Relaxed structures from a DFT study of a neutral C atom on Ge's site in clean Ge(001)-2×1, strained by −3.0% in its plane

They can include metastable forms and reference structures, such as a clean host or a free molecule. Learned potentials proposed many of the starting structures, and made any amorphous part.

A slab (CGe111H16), relaxed in r2SCAN+rVV10 with the first 32 atoms held:
128
Lattice="10.975 0 0 0 10.975 0 0 0 32.5" pbc="T T F"
H 3.304 0.56 6
H 8.791 0.56 6
H 4.928 2.184 6
H 10.415 2.184 6
H 0.56 3.304 6
H 6.047 3.304 6
H 2.184 4.928 6
H 7.671 4.928 6
H 3.304 6.047 6
H 8.791 6.047 6
H 4.928 7.671 6
H 10.415 7.671 6
H 0.56 8.791 6
H 6.047 8.791 6
H 2.184 10.415 6
H 7.671 10.415 6
Ge 4.116 1.372 7.026
Ge 9.603 1.372 7.026
Ge 1.372 4.116 7.026
Ge 6.859 4.116 7.026
Ge 4.116 6.859 7.026
Ge 9.603 6.859 7.026
Ge 1.372 9.603 7.026
Ge 6.859 9.603 7.026
Ge 0 0 8.47
Ge 5.487 0 8.47
Ge 2.744 2.744 8.47
Ge 8.231 2.744 8.47
Ge 0 5.487 8.47
Ge 5.487 5.487 8.47
Ge 2.744 8.231 8.47
Ge 8.231 8.231 8.47
Ge 1.371 1.373 9.903
Ge 6.86 1.372 9.911
Ge 4.116 4.115 9.909
Ge 9.603 4.115 9.903
Ge 1.373 6.859 9.911
Ge 6.859 6.86 9.903
Ge 4.115 9.604 9.903
Ge 9.604 9.603 9.91
Ge 2.741 0 11.343
Ge 0 2.745 11.345
Ge 8.229 5.487 11.341
Ge 5.487 8.233 11.344
Ge 8.232 -0.001 11.357
Ge 5.487 2.744 11.357
Ge 2.746 5.486 11.358
Ge 0 8.231 11.357
Ge 4.109 1.365 12.789
Ge 9.608 1.377 12.793
Ge 1.369 4.109 12.794
Ge 6.863 4.124 12.791
Ge 4.124 6.864 12.792
Ge 9.597 6.852 12.789
Ge 1.376 9.608 12.793
Ge 6.856 9.597 12.793
Ge 0.005 0.006 14.242
Ge 2.734 2.729 14.241
Ge 8.239 2.758 14.236
Ge 5.496 5.498 14.244
Ge 10.969 5.483 14.237
Ge 2.755 8.241 14.237
Ge 8.22 8.214 14.239
Ge 5.48 10.97 14.236
Ge 1.373 1.363 15.708
Ge 6.855 1.382 15.653
Ge 4.112 4.116 15.656
Ge 9.609 4.116 15.7
Ge 1.371 6.866 15.656
Ge 6.864 6.854 15.717
Ge 4.124 9.6 15.699
Ge 9.596 9.596 15.656
Ge 8.218 0 17.083
Ge 5.487 2.755 17.1
Ge 2.735 5.487 17.092
Ge 0 8.239 17.1
Ge 10.972 2.74 17.159
Ge 8.246 5.481 17.173
Ge 5.49 8.233 17.169
Ge 2.752 10.963 17.162
Ge 9.577 1.332 18.555
Ge 4.142 1.392 18.565
Ge 1.394 4.132 18.567
Ge 6.85 4.085 18.583
Ge 4.089 6.829 18.564
Ge 9.648 6.876 18.581
Ge 1.359 9.573 18.581
Ge 6.881 9.639 18.578
Ge 5.505 0.039 20.039
Ge 8.185 2.657 20.025
Ge 2.784 2.78 20.016
Ge 0.043 5.502 20.042
Ge 5.469 5.471 20.012
Ge 2.691 8.159 20.033
Ge 8.3 8.299 20.012
Ge 10.959 10.962 20.015
Ge 9.574 4.092 21.346
Ge 6.857 6.924 21.332
Ge 1.349 1.418 21.38
Ge 4.057 9.616 21.357
Ge 4.14 4.106 21.528
Ge 6.848 1.35 21.603
Ge 1.385 6.815 21.609
Ge 9.65 9.62 21.561
Ge 8.199 5.507 22.718
Ge 2.688 0.011 22.802
Ge 10.95 2.79 22.839
Ge 5.474 8.29 22.772
Ge 5.493 2.778 23.062
Ge 2.822 5.453 23.071
Ge 0.005 8.214 23.059
Ge 8.265 10.951 23.067
Ge 4.007 1.35 24.369
Ge 9.555 1.532 24.441
Ge 6.863 4.318 24.401
Ge 4.394 6.803 24.399
Ge 9.471 6.797 24.352
Ge 6.968 9.383 24.421
Ge 1.577 9.476 24.442
Ge 1.516 3.913 24.452
C 6.129 6.055 24.848
Ge 0.719 0.638 25.239
Ge 10.351 4.728 25.184
Ge 4.871 10.222 25.184
Ge 7.409 7.282 25.742
Ge 8.528 3.233 26.022
Ge 3.297 8.459 26.013
Ge 2.43 2.267 26.088

A slab (CGe111H16), relaxed in r2SCAN+rVV10 with the first 32 atoms held:
128
Lattice="10.975 0 0 0 10.975 0 0 0 32.5" pbc="T T F"
H 3.304 0.56 6
H 8.791 0.56 6
H 4.928 2.184 6
H 10.415 2.184 6
H 0.56 3.304 6
H 6.047 3.304 6
H 2.184 4.928 6
H 7.671 4.928 6
H 3.304 6.047 6
H 8.791 6.047 6
H 4.928 7.671 6
H 10.415 7.671 6
H 0.56 8.791 6
H 6.047 8.791 6
H 2.184 10.415 6
H 7.671 10.415 6
Ge 4.116 1.372 7.026
Ge 9.603 1.372 7.026
Ge 1.372 4.116 7.026
Ge 6.859 4.116 7.026
Ge 4.116 6.859 7.026
Ge 9.603 6.859 7.026
Ge 1.372 9.603 7.026
Ge 6.859 9.603 7.026
Ge 0 0 8.47
Ge 5.487 0 8.47
Ge 2.744 2.744 8.47
Ge 8.231 2.744 8.47
Ge 0 5.487 8.47
Ge 5.487 5.487 8.47
Ge 2.744 8.231 8.47
Ge 8.231 8.231 8.47
Ge 1.372 1.372 9.904
Ge 6.86 1.372 9.911
Ge 4.116 4.115 9.91
Ge 9.604 4.115 9.902
Ge 1.372 6.86 9.912
Ge 6.859 6.859 9.904
Ge 4.115 9.604 9.902
Ge 9.603 9.603 9.911
Ge 2.744 0 11.342
Ge 10.973 2.744 11.342
Ge 8.233 5.486 11.34
Ge 5.485 8.233 11.34
Ge 8.231 -0.001 11.356
Ge 5.488 2.745 11.356
Ge 2.745 5.487 11.356
Ge 0 8.231 11.357
Ge 4.112 1.366 12.791
Ge 9.608 1.377 12.792
Ge 1.366 4.111 12.79
Ge 6.868 4.122 12.791
Ge 4.122 6.867 12.792
Ge 9.598 6.85 12.791
Ge 1.378 9.609 12.792
Ge 6.851 9.597 12.79
Ge 0.014 0.013 14.235
Ge 2.737 2.737 14.23
Ge 8.236 2.748 14.236
Ge 5.508 5.507 14.233
Ge 10.966 5.475 14.237
Ge 2.748 8.236 14.237
Ge 8.219 8.218 14.228
Ge 5.477 10.964 14.237
Ge 4.122 4.125 15.636
Ge 9.599 9.601 15.638
Ge 1.379 1.376 15.704
Ge 6.856 1.369 15.66
Ge 9.601 4.11 15.702
Ge 1.365 6.859 15.661
Ge 6.868 6.865 15.717
Ge 4.114 9.597 15.702
Ge 5.482 2.758 17.078
Ge 2.758 5.491 17.079
Ge 10.956 8.234 17.085
Ge 8.234 10.962 17.082
Ge 10.974 2.741 17.156
Ge 8.243 5.484 17.166
Ge 5.488 8.239 17.168
Ge 2.744 10.969 17.155
Ge 1.408 4.142 18.548
Ge 9.589 1.32 18.559
Ge 4.143 1.402 18.552
Ge 6.836 4.089 18.565
Ge 4.094 6.835 18.573
Ge 9.634 6.883 18.587
Ge 1.327 9.582 18.557
Ge 6.889 9.635 18.582
Ge 5.554 0.093 20.014
Ge 8.207 2.687 19.983
Ge 2.75 2.75 19.995
Ge 5.453 5.447 20.018
Ge 0.099 5.55 20.012
Ge 2.694 8.211 19.992
Ge 8.246 8.249 20.033
Ge 10.926 10.917 20.039
Ge 9.648 4.097 21.268
Ge 4.081 9.674 21.283
Ge 1.347 1.368 21.383
Ge 6.829 6.856 21.4
Ge 4.095 4.082 21.514
Ge 6.898 1.405 21.597
Ge 1.415 6.888 21.598
Ge 9.587 9.573 21.584
Ge 8.302 5.442 22.704
Ge 5.413 8.32 22.727
Ge 2.753 0.019 22.791
Ge 10.957 2.773 22.777
Ge 5.466 2.775 23.044
Ge 2.789 5.452 23.04
Ge 10.97 8.216 23.085
Ge 8.233 10.959 23.079
Ge 4.196 1.209 24.425
Ge 9.723 1.394 24.408
Ge 1.231 4.151 24.398
Ge 6.789 4.373 24.366
Ge 9.643 6.623 24.403
Ge 4.391 6.752 24.386
Ge 6.657 9.621 24.405
Ge 1.424 9.699 24.404
C 6.132 6.107 24.923
Ge 7.455 7.427 25.106
Ge 2.067 2.029 25.192
Ge 8.864 3.5 25.326
Ge 3.536 8.834 25.324
Ge 0.403 0.376 26.033
Ge 10.649 5.123 26.113
Ge 5.161 10.613 26.123

A slab (CGe111H16), relaxed in r2SCAN+rVV10 with the first 32 atoms held:
128
Lattice="10.975 0 0 0 10.975 0 0 0 32.5" pbc="T T F"
H 3.304 0.56 6
H 8.791 0.56 6
H 4.928 2.184 6
H 10.415 2.184 6
H 0.56 3.304 6
H 6.047 3.304 6
H 2.184 4.928 6
H 7.671 4.928 6
H 3.304 6.047 6
H 8.791 6.047 6
H 4.928 7.671 6
H 10.415 7.671 6
H 0.56 8.791 6
H 6.047 8.791 6
H 2.184 10.415 6
H 7.671 10.415 6
Ge 4.116 1.372 7.026
Ge 9.603 1.372 7.026
Ge 1.372 4.116 7.026
Ge 6.859 4.116 7.026
Ge 4.116 6.859 7.026
Ge 9.603 6.859 7.026
Ge 1.372 9.603 7.026
Ge 6.859 9.603 7.026
Ge 0 0 8.47
Ge 5.487 0 8.47
Ge 2.744 2.744 8.47
Ge 8.231 2.744 8.47
Ge 0 5.487 8.47
Ge 5.487 5.487 8.47
Ge 2.744 8.231 8.47
Ge 8.231 8.231 8.47
Ge 1.374 1.37 9.904
Ge 6.858 1.374 9.911
Ge 4.116 4.117 9.91
Ge 9.603 4.114 9.905
Ge 1.371 6.861 9.91
Ge 6.861 6.858 9.904
Ge 4.116 9.602 9.905
Ge 9.603 9.604 9.909
Ge 2.746 0 11.346
Ge 0 2.74 11.341
Ge 8.231 5.485 11.346
Ge 5.487 8.228 11.342
Ge 8.23 0 11.352
Ge 5.489 2.749 11.356
Ge 2.742 5.488 11.352
Ge 0 8.234 11.355
Ge 4.115 1.371 12.792
Ge 9.607 1.374 12.791
Ge 1.366 4.109 12.786
Ge 6.862 4.124 12.801
Ge 4.118 6.862 12.791
Ge 9.6 6.854 12.79
Ge 1.376 9.61 12.795
Ge 6.854 9.597 12.786
Ge 0.001 0.004 14.24
Ge 2.732 2.736 14.232
Ge 8.246 2.752 14.237
Ge 0 5.482 14.23
Ge 5.482 5.494 14.246
Ge 2.757 8.243 14.235
Ge 8.216 8.216 14.23
Ge 5.49 10.972 14.231
Ge 1.364 1.379 15.697
Ge 6.877 1.364 15.661
Ge 4.108 4.104 15.669
Ge 9.607 4.126 15.696
Ge 1.388 6.851 15.654
Ge 6.843 6.87 15.704
Ge 4.119 9.618 15.693
Ge 9.6 9.583 15.654
Ge 2.739 0.007 17.145
Ge 5.488 2.722 17.091
Ge 2.751 5.49 17.114
Ge 8.212 5.483 17.141
Ge 0.001 8.206 17.083
Ge 8.247 10.959 17.1
Ge 0.008 2.764 17.155
Ge 5.486 8.263 17.163
Ge 1.345 9.576 18.537
Ge 4.129 1.387 18.574
Ge 9.601 1.352 18.553
Ge 6.824 4.087 18.556
Ge 1.389 4.151 18.597
Ge 4.099 6.865 18.573
Ge 9.603 6.871 18.552
Ge 6.874 9.651 18.598
Ge 8.154 2.653 19.985
Ge 2.823 2.814 20.03
Ge 5.486 5.49 20.004
Ge 10.936 5.494 20.031
Ge 2.671 8.197 20.013
Ge 8.29 8.281 20.012
Ge 0.019 10.965 19.995
Ge 5.487 0.035 20.063
Ge 1.498 1.322 21.357
Ge 9.602 3.969 21.356
Ge 6.983 6.793 21.374
Ge 4.134 9.518 21.391
Ge 1.286 6.875 21.52
Ge 9.613 9.667 21.507
Ge 6.803 1.417 21.598
Ge 4.147 4.189 21.558
Ge 0.048 2.607 22.774
Ge 5.526 8.1 22.792
Ge 2.905 0.025 22.862
Ge 8.237 5.284 22.867
Ge 2.655 5.512 22.969
Ge 10.955 8.311 23
Ge 8.186 10.953 22.995
Ge 5.659 3.031 23.104
C 6.882 4.345 24.039
Ge 1.27 4.034 24.32
Ge 6.788 9.473 24.349
Ge 9.347 1.614 24.365
Ge 3.954 6.975 24.401
Ge 9.388 7.035 24.4
Ge 1.46 9.715 24.392
Ge 4.036 1.673 24.484
Ge 6.11 5.968 24.88
Ge 10.108 4.896 25.09
Ge 0.532 0.871 25.189
Ge 4.739 10.441 25.173
Ge 8.05 3.434 25.592
Ge 2.248 2.52 26.049
Ge 7.621 7.72 25.979
Ge 3.103 8.716 26.052

A slab (CGe111H16), relaxed in r2SCAN+rVV10 with the first 32 atoms held:
128
Lattice="10.975 0 0 0 10.975 0 0 0 32.5" pbc="T T F"
H 3.304 0.56 6
H 8.791 0.56 6
H 4.928 2.184 6
H 10.415 2.184 6
H 0.56 3.304 6
H 6.047 3.304 6
H 2.184 4.928 6
H 7.671 4.928 6
H 3.304 6.047 6
H 8.791 6.047 6
H 4.928 7.671 6
H 10.415 7.671 6
H 0.56 8.791 6
H 6.047 8.791 6
H 2.184 10.415 6
H 7.671 10.415 6
Ge 4.116 1.372 7.026
Ge 9.603 1.372 7.026
Ge 1.372 4.116 7.026
Ge 6.859 4.116 7.026
Ge 4.116 6.859 7.026
Ge 9.603 6.859 7.026
Ge 1.372 9.603 7.026
Ge 6.859 9.603 7.026
Ge 0 0 8.47
Ge 5.487 0 8.47
Ge 2.744 2.744 8.47
Ge 8.231 2.744 8.47
Ge 0 5.487 8.47
Ge 5.487 5.487 8.47
Ge 2.744 8.231 8.47
Ge 8.231 8.231 8.47
Ge 1.371 1.372 9.905
Ge 6.86 1.372 9.91
Ge 4.117 4.115 9.91
Ge 9.601 4.117 9.904
Ge 1.373 6.859 9.909
Ge 6.858 6.859 9.905
Ge 4.114 9.605 9.904
Ge 9.605 9.602 9.91
Ge 2.744 0.003 11.346
Ge 10.972 2.743 11.342
Ge 8.229 5.488 11.346
Ge 5.483 8.231 11.341
Ge 5.492 2.745 11.356
Ge 2.744 5.487 11.352
Ge 0.003 8.231 11.355
Ge 8.232 10.973 11.352
Ge 4.115 1.371 12.792
Ge 9.606 1.375 12.791
Ge 1.366 4.11 12.786
Ge 6.867 4.119 12.801
Ge 4.118 6.863 12.79
Ge 9.598 6.857 12.79
Ge 1.379 9.608 12.794
Ge 6.853 9.597 12.785
Ge 0.012 0.014 14.235
Ge 2.742 2.747 14.231
Ge 8.238 2.739 14.246
Ge 5.496 5.502 14.237
Ge 10.96 5.472 14.23
Ge 2.748 8.232 14.24
Ge 8.226 8.231 14.23
Ge 5.48 10.963 14.232
Ge 1.388 1.375 15.693
Ge 6.848 1.364 15.669
Ge 4.108 4.134 15.661
Ge 9.614 4.099 15.704
Ge 1.352 6.856 15.654
Ge 6.87 6.863 15.696
Ge 4.123 9.595 15.697
Ge 9.595 9.62 15.654
Ge 8.233 0.007 17.115
Ge 5.466 2.745 17.09
Ge 2.729 5.505 17.101
Ge 8.228 5.469 17.141
Ge 10.95 8.232 17.083
Ge 2.752 10.97 17.144
Ge 0.032 2.742 17.163
Ge 5.508 8.24 17.155
Ge 1.346 9.576 18.536
Ge 4.132 1.387 18.574
Ge 9.61 1.356 18.573
Ge 1.421 4.131 18.597
Ge 6.831 4.081 18.556
Ge 4.097 6.858 18.554
Ge 9.615 6.859 18.552
Ge 6.895 9.62 18.598
Ge 5.558 0.08 20.03
Ge 8.234 2.743 20.004
Ge 5.399 5.412 19.986
Ge 0.051 5.547 20.011
Ge 8.238 8.192 20.032
Ge 2.735 8.252 19.996
Ge 10.941 10.901 20.011
Ge 2.78 2.744 20.063
Ge 1.287 1.389 21.389
Ge 9.536 4.243 21.373
Ge 6.711 6.861 21.359
Ge 4.066 9.732 21.358
Ge 1.437 6.871 21.507
Ge 9.62 9.517 21.52
Ge 6.933 1.404 21.558
Ge 4.162 4.061 21.599
Ge 10.843 2.783 22.788
Ge 5.35 8.284 22.778
Ge 2.768 0.162 22.865
Ge 8.027 5.497 22.87
Ge 2.724 5.445 22.995
Ge 0.081 8.212 23
Ge 8.256 10.886 22.967
Ge 5.776 2.916 23.105
C 7.091 4.139 24.04
Ge 1.245 4.042 24.344
Ge 6.781 9.501 24.322
Ge 9.719 1.21 24.397
Ge 4.36 6.604 24.368
Ge 9.781 6.645 24.402
Ge 1.485 9.691 24.396
Ge 4.42 1.291 24.488
Ge 8.715 3.365 24.877
Ge 7.644 7.364 25.097
Ge 2.21 1.992 25.17
Ge 3.619 8.766 25.192
Ge 6.181 5.306 25.594
Ge 10.47 4.874 25.976
Ge 0.481 0.362 26.052
Ge 5.271 10.482 26.053

A slab (CGe111H16), relaxed in r2SCAN+rVV10 with the first 32 atoms held:
128
Lattice="10.975 0 0 0 10.975 0 0 0 32.5" pbc="T T F"
H 3.304 0.56 6
H 8.791 0.56 6
H 4.928 2.184 6
H 10.415 2.184 6
H 0.56 3.304 6
H 6.047 3.304 6
H 2.184 4.928 6
H 7.671 4.928 6
H 3.304 6.047 6
H 8.791 6.047 6
H 4.928 7.671 6
H 10.415 7.671 6
H 0.56 8.791 6
H 6.047 8.791 6
H 2.184 10.415 6
H 7.671 10.415 6
Ge 4.116 1.372 7.026
Ge 9.603 1.372 7.026
Ge 1.372 4.116 7.026
Ge 6.859 4.116 7.026
Ge 4.116 6.859 7.026
Ge 9.603 6.859 7.026
Ge 1.372 9.603 7.026
Ge 6.859 9.603 7.026
Ge 0 0 8.47
Ge 5.487 0 8.47
Ge 2.744 2.744 8.47
Ge 8.231 2.744 8.47
Ge 0 5.487 8.47
Ge 5.487 5.487 8.47
Ge 2.744 8.231 8.47
Ge 8.231 8.231 8.47
Ge 1.371 1.373 9.902
Ge 6.857 1.374 9.913
Ge 4.118 4.113 9.912
Ge 9.603 4.115 9.902
Ge 1.371 6.859 9.911
Ge 6.859 6.86 9.903
Ge 4.116 9.603 9.903
Ge 9.604 9.603 9.911
Ge 2.742 0 11.338
Ge 0 2.745 11.34
Ge 8.231 5.488 11.338
Ge 5.488 8.232 11.341
Ge 8.231 0.001 11.353
Ge 5.488 2.743 11.366
Ge 2.745 5.486 11.353
Ge 0 8.231 11.358
Ge 4.104 1.359 12.796
Ge 9.607 1.379 12.788
Ge 1.369 4.109 12.789
Ge 6.87 4.128 12.797
Ge 4.121 6.864 12.788
Ge 9.596 6.851 12.791
Ge 1.379 9.611 12.792
Ge 6.855 9.599 12.789
Ge 0.004 0.01 14.231
Ge 2.726 2.727 14.237
Ge 8.25 2.759 14.237
Ge 5.495 5.501 14.238
Ge 10.971 5.479 14.231
Ge 2.76 8.244 14.232
Ge 8.217 8.217 14.232
Ge 5.48 10.962 14.238
Ge 6.853 1.387 15.645
Ge 4.117 4.106 15.644
Ge 1.373 6.866 15.644
Ge 9.597 9.601 15.644
Ge 1.356 1.369 15.711
Ge 9.623 4.114 15.711
Ge 6.852 6.868 15.712
Ge 4.128 9.59 15.712
Ge 8.218 0.005 17.064
Ge 5.487 2.75 17.095
Ge 2.745 5.484 17.064
Ge 8.234 5.485 17.143
Ge 0 8.238 17.076
Ge 2.748 10.972 17.143
Ge 0.002 2.741 17.192
Ge 5.49 8.227 17.198
Ge 9.624 6.888 18.544
Ge 9.536 1.338 18.571
Ge 4.133 1.393 18.56
Ge 1.439 4.141 18.576
Ge 6.848 4.096 18.566
Ge 4.091 6.783 18.578
Ge 1.36 9.575 18.551
Ge 6.885 9.67 18.583
Ge 5.508 0.071 20.046
Ge 8.129 2.669 20.044
Ge 2.853 2.811 20.046
Ge 5.467 5.417 20.049
Ge 0.032 5.515 19.972
Ge 2.696 8.154 19.987
Ge 8.288 8.3 19.986
Ge 10.944 10.95 19.972
Ge 1.353 1.422 21.293
Ge 9.581 4.108 21.289
Ge 6.843 6.928 21.314
Ge 4.091 9.578 21.314
Ge 1.378 6.806 21.523
Ge 9.62 9.636 21.522
Ge 6.683 1.498 21.689
Ge 4.314 3.965 21.691
Ge 2.765 0.071 22.667
Ge 8.155 5.454 22.665
C 5.498 2.727 22.846
Ge 10.958 2.776 22.753
Ge 5.475 8.266 22.802
Ge 8.212 0.009 23.015
Ge 2.795 5.453 23.015
Ge 0.011 8.217 23.012
Ge 4.237 1.554 24.001
Ge 6.775 3.866 24.018
Ge 9.468 6.744 24.302
Ge 1.553 9.643 24.329
Ge 9.582 1.504 24.37
Ge 1.467 3.938 24.389
Ge 4.016 7.051 24.402
Ge 7.042 9.365 24.426
Ge 6.066 5.983 25.021
Ge 4.974 10.407 25.004
Ge 0.793 0.782 25.158
Ge 10.244 4.631 25.156
Ge 2.667 2.366 25.868
Ge 8.369 3.051 25.866
Ge 7.811 7.561 25.999
Ge 3.235 8.83 25.993

A slab (CGe111H16), relaxed in r2SCAN+rVV10 with the first 32 atoms held:
128
Lattice="10.975 0 0 0 10.975 0 0 0 32.5" pbc="T T F"
H 3.304 0.56 6
H 8.791 0.56 6
H 4.928 2.184 6
H 10.415 2.184 6
H 0.56 3.304 6
H 6.047 3.304 6
H 2.184 4.928 6
H 7.671 4.928 6
H 3.304 6.047 6
H 8.791 6.047 6
H 4.928 7.671 6
H 10.415 7.671 6
H 0.56 8.791 6
H 6.047 8.791 6
H 2.184 10.415 6
H 7.671 10.415 6
Ge 4.116 1.372 7.026
Ge 9.603 1.372 7.026
Ge 1.372 4.116 7.026
Ge 6.859 4.116 7.026
Ge 4.116 6.859 7.026
Ge 9.603 6.859 7.026
Ge 1.372 9.603 7.026
Ge 6.859 9.603 7.026
Ge 0 0 8.47
Ge 5.487 0 8.47
Ge 2.744 2.744 8.47
Ge 8.231 2.744 8.47
Ge 0 5.487 8.47
Ge 5.487 5.487 8.47
Ge 2.744 8.231 8.47
Ge 8.231 8.231 8.47
Ge 1.371 1.372 9.903
Ge 6.858 1.374 9.912
Ge 4.118 4.113 9.912
Ge 9.603 4.116 9.902
Ge 1.372 6.86 9.911
Ge 6.858 6.86 9.902
Ge 4.115 9.603 9.902
Ge 9.604 9.602 9.911
Ge 2.743 0.001 11.339
Ge 10.974 2.744 11.341
Ge 8.232 5.489 11.339
Ge 5.486 8.231 11.34
Ge 8.231 0 11.353
Ge 5.488 2.743 11.366
Ge 2.745 5.486 11.353
Ge 0.001 8.231 11.358
Ge 4.104 1.361 12.797
Ge 9.607 1.376 12.789
Ge 1.367 4.109 12.788
Ge 6.873 4.127 12.796
Ge 4.122 6.862 12.789
Ge 9.596 6.853 12.792
Ge 1.381 9.61 12.791
Ge 6.852 9.599 12.787
Ge 0.014 0.015 14.232
Ge 2.73 2.737 14.238
Ge 8.244 2.751 14.238
Ge 5.504 5.505 14.237
Ge 10.963 5.471 14.232
Ge 2.752 8.235 14.232
Ge 8.221 8.228 14.231
Ge 5.472 10.956 14.237
Ge 6.844 1.379 15.645
Ge 4.123 4.117 15.644
Ge 1.364 6.858 15.644
Ge 9.603 9.612 15.644
Ge 1.365 1.378 15.712
Ge 9.618 4.102 15.712
Ge 6.864 6.874 15.71
Ge 4.119 9.581 15.71
Ge 8.226 0.016 17.066
Ge 5.478 2.744 17.093
Ge 2.748 5.489 17.067
Ge 8.235 5.482 17.142
Ge 10.965 8.231 17.074
Ge 2.747 10.971 17.143
Ge 0.006 2.74 17.199
Ge 5.493 8.228 17.193
Ge 1.344 9.579 18.54
Ge 9.539 1.347 18.586
Ge 4.136 1.382 18.567
Ge 1.45 4.139 18.579
Ge 6.839 4.095 18.556
Ge 4.093 6.793 18.579
Ge 9.631 6.87 18.551
Ge 6.894 9.669 18.571
Ge 5.564 0.102 20.044
Ge 8.161 2.727 20.046
Ge 5.423 5.373 20.046
Ge 0.079 5.535 19.987
Ge 2.716 8.202 19.973
Ge 8.255 8.259 19.973
Ge 10.909 10.914 19.985
Ge 2.814 2.763 20.052
Ge 1.292 1.396 21.315
Ge 9.616 4.155 21.315
Ge 6.798 6.885 21.295
Ge 4.112 9.64 21.29
Ge 1.432 6.848 21.523
Ge 9.576 9.579 21.52
Ge 6.74 1.544 21.688
Ge 4.273 3.911 21.692
Ge 2.766 0.091 22.674
Ge 8.149 5.482 22.677
C 5.513 2.728 22.847
Ge 10.921 2.763 22.799
Ge 5.438 8.256 22.75
Ge 8.228 0.01 23.012
Ge 2.785 5.429 23.013
Ge 0.023 8.213 23.012
Ge 4.393 1.442 24.027
Ge 6.688 3.987 24.001
Ge 9.596 6.66 24.342
Ge 1.498 9.728 24.302
Ge 9.849 1.174 24.427
Ge 1.2 4.184 24.389
Ge 4.3 6.751 24.391
Ge 6.746 9.595 24.357
Ge 2.273 2.14 25.022
Ge 8.815 3.246 24.997
Ge 7.477 7.414 25.153
Ge 3.613 8.95 25.152
Ge 5.876 5.556 25.867
Ge 5.209 10.811 25.862
Ge 0.68 0.408 26.002
Ge 10.406 4.967 25.992

A slab (CGe111H16), relaxed in r2SCAN+rVV10 with the first 32 atoms held:
128
Lattice="10.975 0 0 0 10.975 0 0 0 32.5" pbc="T T F"
H 3.304 0.56 6
H 8.791 0.56 6
H 4.928 2.184 6
H 10.415 2.184 6
H 0.56 3.304 6
H 6.047 3.304 6
H 2.184 4.928 6
H 7.671 4.928 6
H 3.304 6.047 6
H 8.791 6.047 6
H 4.928 7.671 6
H 10.415 7.671 6
H 0.56 8.791 6
H 6.047 8.791 6
H 2.184 10.415 6
H 7.671 10.415 6
Ge 4.116 1.372 7.026
Ge 9.603 1.372 7.026
Ge 1.372 4.116 7.026
Ge 6.859 4.116 7.026
Ge 4.116 6.859 7.026
Ge 9.603 6.859 7.026
Ge 1.372 9.603 7.026
Ge 6.859 9.603 7.026
Ge 0 0 8.47
Ge 5.487 0 8.47
Ge 2.744 2.744 8.47
Ge 8.231 2.744 8.47
Ge 0 5.487 8.47
Ge 5.487 5.487 8.47
Ge 2.744 8.231 8.47
Ge 8.231 8.231 8.47
Ge 1.372 1.373 9.906
Ge 6.86 1.371 9.908
Ge 4.115 4.116 9.908
Ge 9.601 4.118 9.906
Ge 1.373 6.859 9.908
Ge 6.862 6.857 9.906
Ge 4.116 9.602 9.906
Ge 9.603 9.604 9.908
Ge 2.744 0 11.345
Ge 5.487 2.743 11.348
Ge 10.973 2.746 11.344
Ge 0.001 8.232 11.348
Ge 5.49 8.229 11.344
Ge 8.231 0 11.352
Ge 2.744 5.487 11.352
Ge 8.231 5.487 11.354
Ge 4.115 1.369 12.789
Ge 9.603 1.379 12.79
Ge 1.367 4.114 12.791
Ge 6.856 4.113 12.794
Ge 4.12 6.861 12.791
Ge 9.606 6.862 12.794
Ge 1.372 9.606 12.789
Ge 6.859 9.596 12.79
Ge -0.001 0.005 14.23
Ge 2.734 2.733 14.23
Ge 8.232 2.747 14.24
Ge 0.005 5.492 14.238
Ge 5.483 5.483 14.238
Ge 2.754 8.241 14.23
Ge 8.23 8.228 14.24
Ge 5.488 10.97 14.23
Ge 1.368 1.366 15.687
Ge 6.862 1.359 15.672
Ge 4.099 4.106 15.67
Ge 9.6 4.128 15.682
Ge 6.863 6.846 15.682
Ge 1.388 6.869 15.67
Ge 4.119 9.609 15.687
Ge 9.6 9.616 15.672
Ge 2.744 0 17.14
Ge 8.231 0 17.135
Ge 5.474 2.726 17.097
Ge 10.967 2.75 17.119
Ge 2.744 5.487 17.121
Ge 8.231 5.487 17.147
Ge 0.013 8.249 17.097
Ge 5.496 8.225 17.119
Ge 6.836 4.08 18.549
Ge 9.627 6.895 18.549
Ge 4.12 1.377 18.58
Ge 9.587 1.399 18.575
Ge 1.348 4.136 18.562
Ge 4.139 6.839 18.562
Ge 1.368 9.598 18.58
Ge 6.875 9.576 18.575
Ge 10.968 0.031 20
Ge 8.188 2.738 20.04
Ge 2.757 2.805 19.993
Ge 5.517 5.471 20.015
Ge 10.946 5.504 20.015
Ge 2.73 8.17 19.993
Ge 8.275 8.237 20.04
Ge 5.494 10.944 20
Ge 1.353 1.457 21.397
Ge 4.134 9.518 21.397
Ge 6.837 1.322 21.49
Ge 4.124 4.139 21.486
Ge 9.411 4.292 21.454
Ge 7.051 6.683 21.454
Ge 1.363 6.836 21.486
Ge 9.626 9.653 21.49
C 8.231 5.488 22.542
Ge 2.744 0 22.777
Ge 10.869 2.848 22.83
Ge 5.593 8.127 22.83
Ge 5.532 2.78 22.909
Ge 10.931 8.195 22.909
Ge 8.231 0 23
Ge 2.744 5.487 22.99
Ge 7.137 4.373 23.879
Ge 9.325 6.601 23.879
Ge 4.079 1.383 24.35
Ge 9.449 1.572 24.417
Ge 7.014 9.403 24.417
Ge 1.409 9.591 24.351
Ge 1.526 3.942 24.451
Ge 3.962 7.032 24.452
Ge 10.309 4.695 25.038
Ge 6.153 6.28 25.038
Ge 0.604 0.742 25.19
Ge 4.883 10.232 25.19
Ge 8.387 3.34 25.828
Ge 8.075 7.635 25.829
Ge 2.43 2.267 26.043
Ge 3.058 8.708 26.044
